Relaxed crystal structures

BaTb2ZnO5 (Pnma), relaxed in r2SCAN:
{"group": "Pnma", "cell": {"a": 12.372, "b": 5.727, "c": 7.092}, "sites": [["Ba", "4c", 0.1, 0.25, 0.0768], ["Tb", "4c", 0.2077, 0.25, 0.6197], ["Tb", "4c", 0.4253, 0.25, 0.8999], ["Zn", "4c", 0.3495, 0.25, 0.3089], ["O", "4c", 0.3997, 0.25, 0.5728], ["O", "8d", 0.0657, 0.5037, 0.6665], ["O", "8d", 0.2248, 0.0022, 0.3571]]}

BaLa2ZnO5 (I4/mcm), relaxed in PBEsol:
{"group": "I4/mcm", "cell": {"a": 6.837, "c": 11.512}, "sites": [["Ba", "4a", 0, 0, 0.25], ["La", "8h", 0.1738, 0.6738, 0], ["Zn", "4b", 0, 0.5, 0.25], ["O", "4c", 0, 0, 0], ["O", "16l", 0.3537, 0.8537, 0.1336]]}

BaSr2TiO5 (Immm), relaxed in r2SCAN:
{"group": "Immm", "cell": {"a": 3.878, "b": 5.988, "c": 11.74}, "sites": [["Ba", "2a", 0, 0, 0], ["Sr", "4j", 0.5, 0, 0.2863], ["Ti", "2c", 0.5, 0.5, 0], ["O", "2d", 0.5, 0, 0.5], ["O", "8l", 0, 0.2309, 0.376]]}

BaCa2TiO5 (Immm), relaxed in r2SCAN:
{"group": "Immm", "cell": {"a": 3.838, "b": 5.835, "c": 11.1}, "sites": [["Ba", "2a", 0, 0, 0], ["Ca", "4j", 0.5, 0, 0.2857], ["Ti", "2c", 0.5, 0.5, 0], ["O", "2d", 0.5, 0, 0.5], ["O", "8l", 0, 0.2321, 0.3685]]}

Na2BaWO5 (Imm2), relaxed in r2SCAN:
{"group": "Imm2", "cell": {"a": 5.848, "b": 11.035, "c": 3.973}, "sites": [["Ba", "2b", 0, 0.5, 0], ["Na", "4d", 0, 0.2242, 0.498], ["W", "2a", 0, 0, 0.0015], ["O", "2a", 0, 0, 0.4642], ["O", "8e", 0.2295, 0.1207, 0.9519]]}

BaLa2BeO5 (I4/mcm), relaxed in PBEsol:
{"group": "I4/mcm", "cell": {"a": 6.807, "c": 10.641}, "sites": [["Ba", "4a", 0, 0, 0.25], ["La", "8h", 0.1749, 0.6749, 0], ["Be", "4b", 0, 0.5, 0.25], ["O", "4c", 0, 0, 0], ["O", "16l", 0.3678, 0.8678, 0.1452]]}

BaAc2BeO5 (I4/mcm), relaxed in PBEsol:
{"group": "I4/mcm", "cell": {"a": 7.044, "c": 10.68}, "sites": [["Ba", "4a", 0, 0, 0.25], ["Ac", "8h", 0.1747, 0.6747, 0], ["Be", "4b", 0, 0.5, 0.25], ["O", "4c", 0, 0, 0], ["O", "16l", 0.3694, 0.8694, 0.1483]]}
